Relaxed surfaces of Y3Ge4 (Cmcm)

Miller indices refer to the conventional cell with roughly a = 4.1 Å, b = 10.7 Å, c = 14.3 Å. A slab's termination, or an adsorbate's site, needn't be the most stable one. Unless it was free, the lattice is the bulk crystal's, which may come from another functional.

A (113) slab (64 Ge and 48 Y atoms), relaxed in r2SCAN with the first 42 atoms held:
112
Lattice="5.7121 0 0 -2.7006 36.5502 0 0 0 27.1884" pbc="T T F"
Y 3.868 13.227 11.75
Y 2.517 31.503 11.75
Y 2.414 7.431 11.986
Ge 3.718 10.191 12.04
Y 1.063 25.706 11.986
Ge 2.368 28.466 12.04
Ge 0 5.568 12.108
Ge -1.35 23.843 12.108
Ge 1.994 0.945 12.176
Y 3.299 3.705 12.23
Ge 0.644 19.22 12.176
Y 1.948 21.98 12.23
Y 0.494 16.184 12.467
Y -0.856 34.459 12.467
Y 4.716 0.295 12.988
Ge 0.472 2.877 12.979
Y 3.366 18.57 12.988
Ge -0.878 21.152 12.979
Ge 3.38 15.634 13.438
Ge 2.03 33.909 13.438
Ge 1.454 13.516 13.594
Ge 0.104 31.791 13.594
Ge -0.472 11.397 13.75
Ge -1.822 29.672 13.75
Ge 3.786 5.879 14.21
Y -0.458 8.461 14.201
Ge 2.436 24.154 14.21
Y -1.808 26.736 14.201
Y 2.414 10.848 14.722
Y 1.063 29.123 14.722
Y 0.96 5.051 14.958
Ge 2.264 7.812 15.012
Y -0.391 23.326 14.958
Ge 0.914 26.087 15.012
Ge 4.258 3.188 15.08
Ge -0.81 16.84 15.148
Ge 2.908 21.463 15.08
Ge -2.16 35.115 15.148
Y 1.845 1.326 15.202
Y 0.494 19.601 15.202
Y -0.96 13.804 15.439
Y -2.31 32.079 15.439
Ge 2.417 16.17 7.861
Ge 1.435 34.558 7.881
Ge 0.14 0.079 8.044
Ge 1.019 10.738 8.161
Ge -0.207 29.052 8.172
Y 2.394 13.299 8.356
Y 1.197 31.605 8.356
Y -0.437 15.678 8.819
Y -1.511 33.938 8.834
Ge -0.522 12.6 8.901
Ge -1.785 30.88 8.869
Ge 0.924 8.406 9.08
Y 3.822 9.898 9.086
Ge -0.379 26.718 9.07
Y 2.534 28.19 9.074
Ge 3.315 3.283 9.229
Ge 2.094 21.526 9.224
Y 4.752 5.972 9.42
Y 3.482 24.257 9.401
Y 3.213 0.346 9.499
Y 2.015 18.543 9.527
Y 0.411 2.622 9.913
Ge 1.881 5.215 9.881
Ge 0.65 23.498 9.85
Y -0.828 21.001 10.012
Ge 2.593 15.678 10.375
Ge -0.827 18.09 10.431
Ge 1.375 34.022 10.444
Ge -2.306 36.194 10.568
Ge -0.38 32.036 10.806
Ge 0.898 13.732 10.853
Y 0.984 10.857 11.224
Y -0.345 29.15 11.227
Ge -0.484 8.23 11.27
Ge -1.822 26.52 11.263
Ge 4.742 0.526 15.919
Ge 3.379 18.787 15.926
Y 1.903 16.156 15.962
Y 0.573 34.449 15.964
Ge 0.66 31.575 16.335
Ge 1.937 13.27 16.382
Ge 3.864 9.112 16.62
Ge 0.183 11.285 16.745
Ge 2.384 27.217 16.758
Ge -1.036 29.629 16.814
Y 2.386 24.306 17.176
Ge 2.377 3.542 17.307
Y 3.847 6.134 17.275
Ge 0.907 21.808 17.338
Y 1.046 8.411 17.689
Y -0.457 26.763 17.661
Y 5.218 2.784 17.769
Y 3.788 21.05 17.788
Ge 0.943 5.473 17.959
Ge -0.537 23.78 17.964
Ge 3.335 0.35 18.109
Y -0.977 17.117 18.114
Ge 1.937 18.588 18.119
Y -2.265 35.408 18.102
Ge 3.343 14.426 18.32
Ge 2.08 32.707 18.287
Y 3.069 11.369 18.354
Y 1.995 29.628 18.369
Y 0.36 13.702 18.832
Y -0.837 32.007 18.833
Ge 1.764 16.255 19.016
Ge 0.538 34.569 19.027
Ge 4.118 8.677 19.145
Ge 0.123 10.748 19.308
Ge -0.86 29.137 19.327

A (001) slab (8 Ge and 6 Y atoms), relaxed in r2SCAN with the first 5 atoms held:
14
Lattice="4.0756 0 0 2.0378 5.3363 0 0 0 28.188" pbc="T T F"
Ge 4.076 4.053 13.226
Y 2.038 1.805 13.405
Ge 0 0 14.783
Y 4.076 3.531 16.161
Ge 2.038 1.283 16.339
Ge 2.038 5.078 8.058
Ge 4.076 3.949 9.019
Y 2.038 1.762 9.081
Ge 4.076 2.433 11.209
Y 2.038 4.849 11.262
Y 4.076 0.57 18.351
Ge 2.038 2.962 18.41
Ge 2.038 1.394 20.425
Y 4.076 3.548 20.41

A (116) slab (48 Ge and 36 Y atoms), relaxed in r2SCAN with the first 37 atoms held:
84
Lattice="5.7121 0 0 -2.7006 26.9328 0 0 0 29.3476" pbc="T T F"
Y 2.414 7.895 11.864
Ge 3.38 12.836 12.238
Ge 0.644 16.638 12.234
Y 2.517 26.05 12.185
Y 3.8 2.586 12.599
Y 3.366 15.756 12.784
Ge 0.81 1.704 13.15
Ge 3.786 5.506 13.146
Y 1.948 19.225 13.199
Y -0.96 10.447 13.519
Ge -0.878 18.195 13.631
Ge 0 7.556 13.7
Ge -1.35 21.023 13.7
Ge -1.822 23.85 13.769
Y 0.96 4.665 13.881
Y 1.063 22.821 14.202
Ge 1.926 9.607 14.254
Ge -0.81 13.408 14.251
Y -0.354 26.29 14.616
Y 1.912 12.526 14.801
Ge 2.332 2.276 15.162
Y 0.494 15.995 15.215
Ge 2.368 25.408 15.166
Y 3.299 7.218 15.536
Ge 3.38 14.966 15.648
Ge 4.258 4.327 15.717
Ge 2.908 17.793 15.717
Ge 2.436 20.621 15.786
Y 5.218 1.436 15.898
Y -0.391 19.591 16.218
Ge 0.472 6.378 16.271
Ge 3.448 10.179 16.267
Y -1.808 23.06 16.632
Y 0.458 9.297 16.818
Y -0.96 12.766 17.232
Ge 0.914 22.178 17.183
Ge -1.822 25.98 17.179
Ge -0.463 6.583 7.617
Ge -0.282 4.14 8.046
Y 2.388 5.545 8.278
Y 0.966 8.98 8.625
Ge 3.755 8.168 8.936
Ge 1 11.825 9.034
Ge 3.667 3.222 9.523
Y 2.036 16.913 9.726
Y 3.887 11.168 9.83
Ge 3.998 0.783 9.947
Ge 3.333 14.177 10.035
Ge -0.748 16.163 10.105
Y 0.914 2.335 10.182
Ge 2.075 19.775 10.199
Y -0.462 5.82 10.633
Y -0.869 19.039 10.811
Ge 2.28 4.901 11.135
Ge -0.56 8.646 11.149
Ge 1.112 10.63 11.277
Y 0.532 13.68 11.318
Y 3.422 22.298 11.279
Ge 0.599 21.429 11.498
Ge 2.262 0.118 11.656
Ge -0.207 24.455 11.758
Y 1.832 3.963 17.539
Ge 1.84 14.25 17.635
Ge 1.987 11.687 17.797
Ge 0.941 17.381 17.932
Ge 3.1 1.223 18.095
Y 3.829 16.519 18.132
Y 1.03 25.112 18.063
Ge 4.791 3.201 18.278
Ge 1.974 6.919 18.35
Y 2.417 19.776 18.605
Y 4.719 6.029 18.815
Y 3.289 9.413 19.124
Ge -0.525 19.036 19.218
Ge 2.308 22.646 19.311
Ge -1.765 24.639 19.401
Y 0.298 0.681 19.576
Ge 0.553 8.503 19.721
Y -0.475 21.905 19.691
Ge 3.153 -0.001 20.335
Ge 0.361 3.619 20.565
Y 3.2 2.855 20.78
Y 1.67 6.161 21.212
Ge 4.581 5.331 21.708

A (112) slab (32 Ge and 24 Y atoms), relaxed in r2SCAN with the first 22 atoms held:
56
Lattice="5.7121 0 0 -2.8042 16.1709 0 0 0 28.7354" pbc="T T F"
Ge 1.994 1.761 11.926
Ge 0.472 3.807 12.359
Y -0.458 9.521 12.534
Y 2.414 11.963 12.608
Y 4.716 1.271 12.843
Y -0.96 15 12.769
Ge 3.786 6.985 13.017
Ge 2.264 9.032 13.451
Ge 1.926 14.639 13.825
Y 0.96 6.308 13.905
Ge 4.258 4.5 14.368
Ge 0 12.585 14.368
Y 1.845 2.691 14.83
Ge 3.786 10.531 14.91
Ge -2.264 16.139 15.284
Ge 4.73 2.015 15.718
Y 3.8 7.728 15.893
Y 0.96 10.17 15.967
Y 3.299 13.207 16.128
Y 0.458 15.649 16.201
Ge 2.332 5.192 16.376
Ge 0.81 7.239 16.81
Ge 0.148 0.179 8.022
Ge 1.321 14.267 8.247
Y -0.911 6.214 8.395
Ge 3.369 3.565 8.573
Ge 1.936 5.607 8.822
Y 1.072 11.417 9.236
Y -1.628 13.84 9.291
Y 3.22 0.709 9.394
Y 0.441 3.031 9.398
Ge -0.414 8.842 9.539
Ge 3.821 10.856 9.874
Y 2.433 8.128 10.524
Ge 0.396 0.206 10.577
Ge 1.262 14.203 10.861
Ge 0.245 6.057 10.999
Y 3.323 4.494 11.477
Ge -0.487 12.296 11.567
Ge 0.544 12.906 17.155
Y -0.5 4.477 17.275
Ge 2.721 2.815 17.698
Ge -1.137 11.098 17.939
Y 0.377 0.852 18.165
Ge 2.281 8.642 18.344
Ge 1.926 14.291 18.842
Ge 3.275 0.31 19.007
Y 2.313 5.847 19.281
Y -0.554 8.388 19.315
Y 1.885 11.336 19.465
Y -0.984 13.911 19.587
Ge 0.959 3.321 19.821
Ge -0.589 5.48 20.141
Y 3.834 2.77 20.462
Ge -0.982 11.058 20.477
Ge 1.655 0.815 20.914
